Relaxed structures from a DFT study of the etch step *Al + *OH + HBr(g) → *Al-Br + H2O(g) (HBr turning OH into H2O) on hydroxylated α-Al2O3(0001), with 15.3 bridging OH per nm²

They can include metastable forms and reference structures, such as a clean host or a free molecule. Learned potentials proposed many of the starting structures, and made any amorphous part.

A slab (Al49BrH22O84), relaxed in r2SCAN+rVV10 with the first 35 atoms held:
156
Lattice="12.5758 0 0 -6.2879 10.891 0 0 0 22.5" pbc="T T F"
Al 0.001 0 6
Al 8.085 1.556 6
Al 3.594 3.112 6
Al -0.897 4.668 6
Al 7.187 6.224 6
Al 2.696 7.78 6
Al -1.796 9.335 6
O 11.002 0.59 6.137
O 1.299 1.069 6.137
O 3.871 1.453 6.137
O 6.511 2.146 6.137
O 9.383 2.625 6.137
O -0.621 3.009 6.137
O 2.019 3.702 6.137
O 4.892 4.181 6.137
O 7.464 4.565 6.137
O -2.472 5.258 6.137
O 0.401 5.737 6.137
O 2.972 6.121 6.137
O 5.612 6.814 6.137
O -4.091 7.293 6.137
O -1.519 7.677 6.137
O 1.121 8.369 6.137
O 3.994 8.848 6.137
O 6.565 9.233 6.137
O -3.37 9.925 6.137
O -0.498 10.404 6.137
O 2.074 10.789 6.137
Al 5.391 1.038 7.002
Al 0.899 2.594 7.002
Al 8.984 4.149 7.002
Al 4.492 5.705 7.002
Al 0.001 7.261 7.002
Al -4.491 8.817 7.002
Al 3.594 10.373 7.002
Al 2.697 0.52 7.282
Al 10.779 2.078 7.281
Al 6.289 3.629 7.279
Al 1.795 5.186 7.28
Al -2.692 6.742 7.281
Al 5.389 8.299 7.279
Al 0.898 9.855 7.281
O 4.273 0.065 8.278
O 6.788 0.56 8.273
O 9.602 0.933 8.282
O -0.219 1.624 8.282
O 2.297 2.116 8.276
O 5.106 2.489 8.275
O 7.87 3.178 8.278
O 10.383 3.673 8.277
O 0.615 4.046 8.279
O 3.378 4.732 8.28
O 5.891 5.225 8.272
O 8.702 5.602 8.276
O -1.113 6.289 8.281
O 1.4 6.78 8.274
O 4.208 7.158 8.28
O 6.966 7.848 8.29
O -3.095 8.339 8.278
O -0.283 8.712 8.277
O 2.483 9.4 8.278
O 4.996 9.896 8.282
O -4.782 10.264 8.287
Al -0.004 0.01 9.148
Al 7.195 6.212 9.144
Al 2.689 7.777 9.145
Al 8.084 1.556 9.156
Al 3.595 3.104 9.153
Al -0.897 4.668 9.159
Al -1.794 9.335 9.152
Al 5.393 1.04 9.61
Al 0.897 2.608 9.614
Al 8.987 4.144 9.616
Al 4.48 5.688 9.599
Al -0.003 7.26 9.615
Al -4.489 8.82 9.612
Al 3.587 10.389 9.614
O 8.349 0.118 10.449
O 5.798 6.677 10.449
O 11.197 0.467 10.493
O 1.128 0.967 10.453
O 3.874 1.681 10.456
O 6.698 2.034 10.461
O 9.199 2.516 10.461
O -0.624 3.238 10.464
O 2.209 3.597 10.467
O 4.711 4.073 10.462
O 7.465 4.79 10.461
O -2.287 5.149 10.467
O 0.219 5.634 10.47
O 2.983 6.355 10.466
O 8.292 7.189 10.469
O -1.525 7.902 10.461
O 1.311 8.258 10.455
O 3.823 8.762 10.467
O 6.546 9.461 10.504
O -3.189 9.817 10.465
O -0.688 10.299 10.46
Al 5.39 8.236 11.283
Al 2.724 0.53 11.391
Al 10.774 2.085 11.412
Al 6.298 3.625 11.389
Al 1.805 5.193 11.401
Al -2.688 6.741 11.392
Al 0.887 9.855 11.385
Al 0.03 0.08 11.714
Al 8.07 1.569 11.731
Al 3.582 3.141 11.726
Al -0.916 4.69 11.737
Al 7.173 6.233 11.725
Al 2.673 7.813 11.721
Al -1.82 9.355 11.726
O 9.618 1.094 12.536
O 6.937 0.445 12.608
H 4.848 0.59 12.65
O -0.407 1.574 12.605
O 2.455 2.011 12.599
O 5.122 2.663 12.559
O 7.661 3.1 12.614
O -2.06 3.569 12.601
O 0.63 4.219 12.571
O 3.182 4.663 12.624
O 6.031 5.128 12.602
O 8.704 5.782 12.57
O -1.325 6.217 12.624
O 1.562 6.676 12.603
O 4.243 7.418 12.557
O 6.765 7.813 12.587
O -2.966 8.232 12.594
H 7.574 8.361 12.562
O -0.287 8.87 12.559
O 2.229 9.312 12.602
O -4.741 10.457 12.563
O -2.205 10.883 12.618
H 0.321 2.215 12.658
H 8.428 3.696 12.653
H 3.947 5.259 12.66
H -0.582 6.842 12.655
H 2.883 10.005 12.754
O 5.301 9.858 12.891
H 5.923 9.251 13.341
H 7.285 0.207 13.474
H 9.76 1.099 13.5
H 2.81 1.749 13.452
H 5.314 2.845 13.478
H -1.786 3.271 13.473
H 0.794 4.43 13.489
H 6.38 4.849 13.452
H 8.901 5.955 13.489
H 1.903 6.427 13.465
H 4.371 7.664 13.475
H -2.627 7.975 13.454
H -0.07 9.093 13.465
H -4.601 10.715 13.474
H 4.721 10.253 13.685
Br 3.844 10.704 15.349

A slab (Al49BrH20O83), relaxed in r2SCAN+rVV10 with the first 35 atoms held:
153
Lattice="12.5758 0 0 -6.2879 10.891 0 0 0 22.5" pbc="T T F"
Al 0.001 0 6
Al 8.085 1.556 6
Al 3.594 3.112 6
Al -0.897 4.668 6
Al 7.187 6.224 6
Al 2.696 7.78 6
Al -1.796 9.335 6
O 11.002 0.59 6.137
O 1.299 1.069 6.137
O 3.871 1.453 6.137
O 6.511 2.146 6.137
O 9.383 2.625 6.137
O -0.621 3.009 6.137
O 2.019 3.702 6.137
O 4.892 4.181 6.137
O 7.464 4.565 6.137
O -2.472 5.258 6.137
O 0.401 5.737 6.137
O 2.972 6.121 6.137
O 5.612 6.814 6.137
O -4.091 7.293 6.137
O -1.519 7.677 6.137
O 1.121 8.369 6.137
O 3.994 8.848 6.137
O 6.565 9.233 6.137
O -3.37 9.925 6.137
O -0.498 10.404 6.137
O 2.074 10.789 6.137
Al 5.391 1.038 7.002
Al 0.899 2.594 7.002
Al 8.984 4.149 7.002
Al 4.492 5.705 7.002
Al 0.001 7.261 7.002
Al -4.491 8.817 7.002
Al 3.594 10.373 7.002
Al 2.697 0.519 7.283
Al 10.779 2.078 7.283
Al 6.29 3.628 7.277
Al 1.795 5.187 7.278
Al -2.692 6.743 7.28
Al 5.389 8.299 7.279
Al 0.899 9.856 7.282
O 4.273 0.065 8.277
O 6.79 0.56 8.275
O 9.605 0.934 8.29
O -0.222 1.622 8.289
O 2.294 2.113 8.276
O 5.106 2.486 8.275
O 7.871 3.177 8.278
O 10.384 3.674 8.276
O 0.617 4.047 8.275
O 3.377 4.729 8.279
O 5.892 5.219 8.264
O 8.703 5.601 8.271
O -1.111 6.292 8.278
O 1.402 6.782 8.274
O 4.207 7.158 8.277
O 6.964 7.85 8.292
O -3.095 8.341 8.275
O -0.282 8.714 8.277
O 2.483 9.402 8.279
O 4.996 9.9 8.287
O -4.785 10.262 8.295
Al 7.195 6.207 9.137
Al 2.692 7.78 9.145
Al -1.796 9.335 9.15
Al -0.005 0.009 9.163
Al 8.083 1.559 9.162
Al 3.594 3.099 9.152
Al -0.895 4.672 9.154
Al 5.394 1.04 9.611
Al 0.896 2.606 9.613
Al 8.991 4.149 9.615
Al 4.477 5.676 9.589
Al 0 7.267 9.612
Al -4.493 8.82 9.618
Al 3.588 10.391 9.62
O 5.802 6.652 10.418
O 8.353 0.121 10.46
O 11.187 0.461 10.532
O 1.121 0.962 10.456
O 3.872 1.677 10.458
O 6.698 2.034 10.465
O 9.198 2.522 10.466
O -0.622 3.252 10.452
O 2.209 3.595 10.465
O 4.71 4.066 10.456
O 7.473 4.789 10.457
O -2.282 5.162 10.46
O 0.227 5.643 10.466
O 2.988 6.355 10.463
O 8.298 7.187 10.454
O -1.522 7.907 10.456
O 1.316 8.262 10.459
O 3.824 8.766 10.467
O 6.518 9.465 10.523
O -3.189 9.817 10.463
O -0.685 10.301 10.461
Al 5.398 8.185 11.258
Al 2.717 0.525 11.395
Al 10.776 2.119 11.409
Al 6.297 3.63 11.385
Al 1.813 5.194 11.394
Al -2.689 6.751 11.39
Al 0.895 9.862 11.383
Al 0.022 0.093 11.747
Al 8.072 1.579 11.745
Al 3.582 3.136 11.725
Al -0.905 4.714 11.729
Al 7.184 6.239 11.716
Al 2.676 7.808 11.724
Al -1.817 9.359 11.722
O 4.245 7.434 12.546
O 6.724 7.793 12.533
O -4.752 10.444 12.543
O 6.937 0.449 12.608
H 4.834 0.604 12.648
O 9.614 1.215 12.574
O -0.389 1.632 12.572
O 2.449 2.009 12.593
H 0.349 2.265 12.609
O 5.121 2.66 12.56
O 7.648 3.114 12.616
O -2.057 3.616 12.585
O 0.637 4.227 12.563
O 3.19 4.662 12.621
O 6.024 5.133 12.58
O 8.708 5.79 12.572
O -1.314 6.236 12.621
O 1.571 6.668 12.609
H -0.575 6.867 12.644
O -2.954 8.237 12.595
H 7.451 8.431 12.604
O -0.279 8.875 12.554
O 2.226 9.307 12.624
O -2.208 10.883 12.621
H 8.417 3.706 12.657
H 3.957 5.257 12.658
H 2.981 9.888 12.785
H 9.98 0.781 13.355
H -1.804 3.288 13.45
H 6.357 4.877 13.443
H 1.958 6.405 13.448
H 4.469 7.838 13.396
H -2.602 7.971 13.447
H 7.282 0.189 13.465
H 2.773 1.733 13.452
H 5.307 2.87 13.474
H 0.796 4.455 13.479
H 8.885 6.008 13.486
H -0.085 9.091 13.465
H -4.653 10.569 13.488
Br 5.116 10.015 13.987

A slab (Al49BrH20O83), relaxed in r2SCAN+rVV10 with the first 35 atoms held:
153
Lattice="12.5758 0 0 -6.2879 10.891 0 0 0 22.5" pbc="T T F"
Al 0.001 0 6
Al 8.085 1.556 6
Al 3.594 3.112 6
Al -0.897 4.668 6
Al 7.187 6.224 6
Al 2.696 7.78 6
Al -1.796 9.335 6
O 11.002 0.59 6.137
O 1.299 1.069 6.137
O 3.871 1.453 6.137
O 6.511 2.146 6.137
O 9.383 2.625 6.137
O -0.621 3.009 6.137
O 2.019 3.702 6.137
O 4.892 4.181 6.137
O 7.464 4.565 6.137
O -2.472 5.258 6.137
O 0.401 5.737 6.137
O 2.972 6.121 6.137
O 5.612 6.814 6.137
O -4.091 7.293 6.137
O -1.519 7.677 6.137
O 1.121 8.369 6.137
O 3.994 8.848 6.137
O 6.565 9.233 6.137
O -3.37 9.925 6.137
O -0.498 10.404 6.137
O 2.074 10.788 6.137
Al 5.39 1.038 7.002
Al 0.899 2.594 7.002
Al 8.984 4.149 7.002
Al 4.492 5.705 7.002
Al 0.001 7.261 7.002
Al -4.49 8.817 7.002
Al 3.594 10.373 7.002
Al 2.699 0.519 7.281
Al 10.78 2.076 7.278
Al 6.286 3.632 7.277
Al 1.798 5.188 7.283
Al -2.692 6.744 7.279
Al 5.389 8.295 7.283
Al 0.897 9.851 7.282
O 4.275 0.062 8.281
O 6.786 0.555 8.273
O 9.604 0.934 8.292
O -0.213 1.613 8.282
O 2.294 2.106 8.287
O 5.104 2.485 8.276
O 7.86 3.18 8.266
O 10.383 3.67 8.275
O 0.614 4.039 8.276
O 3.379 4.732 8.276
O 5.891 5.23 8.273
O 8.698 5.604 8.277
O -1.116 6.287 8.277
O 1.4 6.781 8.277
O 4.21 7.159 8.277
O 6.972 7.849 8.281
O -3.092 8.34 8.279
O -0.282 8.71 8.277
O 2.483 9.401 8.282
O 4.992 9.904 8.294
O -4.77 10.273 8.287
Al 0.013 0 9.142
Al 8.065 1.556 9.14
Al 3.597 3.111 9.153
Al -0.894 4.671 9.154
Al 7.18 6.228 9.153
Al 2.697 7.774 9.159
Al -1.789 9.33 9.158
Al 5.378 1.031 9.617
Al 0.913 2.594 9.614
Al 8.967 4.179 9.588
Al 4.489 5.702 9.612
Al 0.003 7.254 9.617
Al -4.478 8.809 9.617
Al 3.586 10.363 9.618
O 9.142 2.539 10.415
O -0.619 3.189 10.447
O 8.36 0.122 10.46
O 11.218 0.513 10.518
O 1.085 0.976 10.53
O 3.865 1.673 10.467
O 6.687 2.023 10.466
O 2.218 3.592 10.453
O 4.721 4.069 10.453
O 7.461 4.789 10.455
O -2.278 5.115 10.468
O 0.215 5.615 10.453
O 2.976 6.346 10.459
O 5.802 6.696 10.464
O 8.31 7.177 10.466
O -1.519 7.894 10.46
O 1.309 8.255 10.465
O 3.813 8.742 10.47
O 6.561 9.445 10.454
O -3.187 9.816 10.474
O -0.681 10.293 10.467
Al 10.668 2.124 11.229
Al 2.713 0.527 11.429
Al 6.299 3.627 11.387
Al 1.811 5.182 11.406
Al -2.669 6.719 11.392
Al 5.388 8.264 11.402
Al 0.899 9.841 11.394
Al 8.047 1.56 11.73
Al 3.6 3.14 11.721
Al -0.866 4.656 11.744
Al 7.186 6.234 11.725
Al 2.671 7.786 11.741
Al -1.82 9.349 11.732
Al 6.305 10.822 11.705
O 9.646 1.113 12.492
O 6.949 0.433 12.622
O 2.432 2.041 12.572
O 5.133 2.648 12.56
O 7.675 3.091 12.613
O -1.93 3.439 12.568
O 0.668 4.272 12.589
O 3.209 4.662 12.602
O 6.052 5.107 12.599
H 3.956 5.281 12.632
O 8.726 5.732 12.56
O -1.314 6.178 12.613
O 1.527 6.666 12.582
O 4.218 7.314 12.568
O 6.77 7.749 12.622
O -2.938 8.202 12.605
O -0.275 8.877 12.566
O 2.277 9.32 12.623
O 5.129 9.77 12.568
H 3.033 9.931 12.63
O -4.746 10.421 12.566
O -2.216 10.874 12.631
H 4.819 0.604 12.676
H 8.416 3.718 12.651
H -0.548 6.774 12.669
H 7.519 8.366 12.673
H 0.927 3.362 12.79
H 9.897 1.302 13.402
H -1.549 3.122 13.403
H 6.404 4.837 13.449
H 1.751 6.305 13.443
H 7.329 0.15 13.457
H 2.572 1.855 13.503
H 5.284 2.879 13.476
H 8.91 5.962 13.471
H 4.396 7.511 13.487
H -2.571 7.938 13.452
H -0.104 9.099 13.481
H 5.381 9.626 13.483
H -4.687 10.689 13.486
Br -0.284 1.369 14.2

A slab (Al49BrH20O83), relaxed in r2SCAN+rVV10 with the first 35 atoms held:
153
Lattice="12.5758 0 0 -6.2879 10.891 0 0 0 22.5" pbc="T T F"
Al 0 0 6
Al 8.09 1.56 6
Al 3.59 3.11 6
Al -0.9 4.67 6
Al 7.19 6.22 6
Al 2.7 7.78 6
Al -1.8 9.34 6
O 11 0.59 6.14
O 1.3 1.07 6.14
O 3.87 1.45 6.14
O 6.51 2.15 6.14
O 9.38 2.62 6.14
O -0.62 3.01 6.14
O 2.02 3.7 6.14
O 4.89 4.18 6.14
O 7.46 4.57 6.14
O -2.47 5.26 6.14
O 0.4 5.74 6.14
O 2.97 6.12 6.14
O 5.61 6.81 6.14
O -4.09 7.29 6.14
O -1.52 7.68 6.14
O 1.12 8.37 6.14
O 3.99 8.85 6.14
O 6.57 9.23 6.14
O -3.37 9.93 6.14
O -0.5 10.4 6.14
O 2.07 10.79 6.14
Al 5.39 1.04 7
Al 0.9 2.59 7
Al 8.98 4.15 7
Al 4.49 5.71 7
Al 0 7.26 7
Al -4.49 8.82 7
Al 3.59 10.37 7
Al 2.694 0.519 7.288
Al 10.779 2.076 7.288
Al 6.286 3.634 7.282
Al 1.794 5.188 7.286
Al -2.695 6.744 7.286
Al 5.39 8.296 7.288
Al 0.898 9.852 7.281
O 4.274 0.065 8.279
O 6.791 0.562 8.274
O 9.601 0.93 8.277
O -0.207 1.616 8.298
O 2.294 2.108 8.292
O 5.11 2.494 8.268
O 7.869 3.179 8.276
O 10.381 3.671 8.274
O 0.614 4.042 8.277
O 3.374 4.736 8.278
O 5.887 5.229 8.277
O 8.695 5.602 8.276
O -1.118 6.29 8.28
O 1.394 6.782 8.278
O 4.202 7.157 8.277
O 6.964 7.853 8.292
O -3.098 8.344 8.28
O -0.285 8.711 8.275
O 2.477 9.4 8.28
O 4.996 9.886 8.289
O -4.784 10.269 8.293
Al 8.094 1.559 9.15
Al 3.603 3.124 9.145
Al -1.792 9.332 9.143
Al -0.9 4.667 9.152
Al 7.181 6.222 9.155
Al 2.689 7.776 9.154
Al 6.282 10.881 9.169
Al 5.415 1.039 9.59
Al 0.893 2.595 9.62
Al 8.975 4.157 9.61
Al 4.482 5.711 9.615
Al -0.011 7.262 9.612
Al -4.504 8.81 9.625
Al 3.583 10.365 9.615
O 3.903 1.709 10.415
O -0.689 10.297 10.447
O 8.356 0.121 10.459
O 11.183 0.478 10.457
O 1.121 0.923 10.525
O 6.698 2.035 10.459
O 9.192 2.522 10.455
O -0.627 3.236 10.454
O 2.202 3.589 10.463
O 4.699 4.084 10.467
O 7.454 4.785 10.46
O -2.295 5.148 10.464
O 0.205 5.632 10.463
O 2.956 6.341 10.462
O 5.786 6.701 10.465
O 8.288 7.179 10.464
O -1.538 7.907 10.457
O 1.293 8.258 10.464
O 3.798 8.734 10.464
O 6.585 9.46 10.546
O -3.216 9.832 10.472
Al 2.787 0.587 11.268
Al 10.765 2.091 11.374
Al 6.284 3.623 11.389
Al 1.784 5.185 11.39
Al -2.707 6.741 11.403
Al 5.368 8.274 11.419
Al 0.891 9.855 11.388
Al 8.057 1.573 11.722
Al 3.567 3.151 11.736
Al -0.93 4.697 11.725
Al 7.153 6.228 11.724
Al 2.651 7.795 11.726
Al -1.823 9.351 11.713
Al 12.489 0.019 11.762
O 2.424 1.965 12.515
O -2.986 8.241 12.549
O -2.247 10.887 12.543
O 6.925 0.445 12.6
H 4.768 0.634 12.64
O 9.599 1.105 12.554
O -0.459 1.569 12.589
H 0.311 2.161 12.64
O 5.102 2.639 12.553
O 7.653 3.091 12.623
O 10.509 3.569 12.597
O 0.609 4.206 12.563
O 3.149 4.654 12.637
O 6.02 5.09 12.595
O 8.694 5.765 12.569
O -1.338 6.213 12.623
O 1.519 6.665 12.602
O 4.177 7.298 12.574
O 6.697 7.702 12.644
O -0.291 8.885 12.562
O 2.254 9.319 12.623
O 5.059 9.763 12.584
H 3.021 9.917 12.647
H 8.405 3.707 12.652
H 3.895 5.28 12.667
H -0.597 6.84 12.664
H 7.419 8.32 12.838
H 7.301 0.164 13.437
H 2.581 1.609 13.396
H -1.693 3.281 13.433
H 6.38 4.83 13.446
H 1.892 6.396 13.444
H 9.784 1.328 13.466
H 5.275 2.842 13.472
H 0.781 4.44 13.474
H 8.881 5.979 13.482
H 4.376 7.545 13.477
H -2.815 8.108 13.482
H -0.13 9.116 13.476
H 5.42 9.601 13.465
Br -4.925 10.394 13.944

A slab (Al49BrH20O83), relaxed in r2SCAN+rVV10 with the first 35 atoms held:
153
Lattice="12.5758 0 0 -6.2879 10.891 0 0 0 22.5" pbc="T T F"
Al 0.001 0 6
Al 8.085 1.556 6
Al 3.594 3.112 6
Al -0.897 4.668 6
Al 7.187 6.224 6
Al 2.696 7.78 6
Al -1.796 9.335 6
O 11.002 0.59 6.137
O 1.299 1.069 6.137
O 3.871 1.453 6.137
O 6.511 2.146 6.137
O 9.383 2.625 6.137
O -0.621 3.009 6.137
O 2.019 3.702 6.137
O 4.892 4.181 6.137
O 7.464 4.565 6.137
O -2.472 5.258 6.137
O 0.401 5.737 6.137
O 2.972 6.121 6.137
O 5.612 6.814 6.137
O -4.091 7.293 6.137
O -1.519 7.677 6.137
O 1.121 8.369 6.137
O 3.994 8.848 6.137
O 6.565 9.233 6.137
O -3.37 9.925 6.137
O -0.498 10.404 6.137
O 2.074 10.789 6.137
Al 5.391 1.038 7.002
Al 0.899 2.594 7.002
Al 8.984 4.149 7.002
Al 4.492 5.705 7.002
Al 0.001 7.261 7.002
Al -4.491 8.817 7.002
Al 3.594 10.373 7.002
Al 2.696 0.52 7.283
Al 10.782 2.076 7.279
Al 6.288 3.628 7.283
Al 1.796 5.184 7.282
Al -2.69 6.742 7.281
Al 5.39 8.3 7.277
Al 0.897 9.855 7.277
O 4.278 0.064 8.276
O 6.79 0.562 8.273
O 9.596 0.936 8.277
O -0.218 1.62 8.277
O 2.298 2.114 8.276
O 5.108 2.491 8.277
O 7.87 3.181 8.28
O 10.382 3.672 8.279
O 0.616 4.043 8.277
O 3.381 4.733 8.281
O 5.89 5.236 8.293
O 8.704 5.606 8.286
O -1.114 6.285 8.281
O 1.396 6.778 8.273
O 4.215 7.158 8.292
O 6.973 7.837 8.281
O -3.096 8.329 8.287
O -0.286 8.708 8.276
O 2.47 9.403 8.266
O 4.993 9.894 8.274
O -4.775 10.262 8.276
Al 7.199 6.224 9.14
Al 2.675 7.779 9.14
Al 0.004 0.003 9.154
Al 8.078 1.56 9.153
Al 3.595 3.106 9.159
Al -0.891 4.663 9.158
Al -1.792 9.335 9.153
Al 5.388 1.034 9.612
Al 0.901 2.587 9.617
Al 8.997 4.141 9.617
Al 4.484 5.696 9.618
Al -0.012 7.254 9.617
Al -4.476 8.818 9.614
Al 3.578 10.403 9.588
O 3.753 8.762 10.415
O 6.567 9.413 10.446
O 8.359 0.121 10.454
O 11.196 0.448 10.468
O 1.114 0.948 10.453
O 3.874 1.679 10.459
O 6.7 2.028 10.464
O 9.209 2.509 10.465
O -0.621 3.227 10.46
O 2.208 3.587 10.465
O 4.712 4.075 10.469
O 7.459 4.777 10.454
O -2.29 5.149 10.474
O 0.217 5.626 10.466
O 2.97 6.346 10.46
O 5.829 6.736 10.517
O 8.271 7.199 10.529
O -1.525 7.896 10.467
O 1.297 8.246 10.466
O -3.172 9.816 10.453
O -0.669 10.293 10.453
Al 5.278 8.347 11.228
Al 2.709 0.515 11.406
Al 10.806 2.051 11.393
Al 6.286 3.596 11.402
Al 1.798 5.174 11.394
Al -2.677 6.751 11.429
Al 0.909 9.85 11.387
Al 8.084 1.566 11.725
Al 3.568 3.118 11.741
Al -0.921 4.682 11.732
Al 7.203 6.153 11.701
Al 2.658 7.783 11.73
Al -1.789 9.363 11.721
Al -6.255 10.879 11.744
O 4.258 7.336 12.491
O 6.95 0.44 12.598
H 4.855 0.613 12.632
O 9.625 1.064 12.56
O -0.416 1.51 12.613
O 2.426 1.999 12.582
O 5.117 2.648 12.568
O 7.668 3.082 12.621
O -2.041 3.535 12.603
O 0.623 4.209 12.566
O 3.175 4.652 12.622
O 6.028 5.104 12.568
H 3.931 5.264 12.63
O 8.726 5.757 12.568
O -1.317 6.207 12.631
O 1.559 6.656 12.622
O -2.959 8.265 12.573
O -0.257 8.871 12.559
O 2.286 9.314 12.613
O 5.258 9.661 12.568
O -4.72 10.495 12.589
O -2.18 10.886 12.602
H 0.349 2.107 12.67
H 8.417 3.698 12.674
H -0.571 6.827 12.675
H 3.026 9.941 12.651
H -4.462 9.585 12.79
H 2.652 1.638 13.443
H 4.51 7.523 13.401
H 5.64 9.343 13.402
H 7.299 0.171 13.45
H 9.811 1.288 13.472
H 5.294 2.847 13.487
H -1.681 3.276 13.454
H 0.794 4.43 13.48
H 6.283 4.961 13.483
H 8.778 6.033 13.487
H 1.939 6.373 13.457
H -2.819 8.08 13.503
H -0.104 9.098 13.476
Br 6.901 7.593 14.214
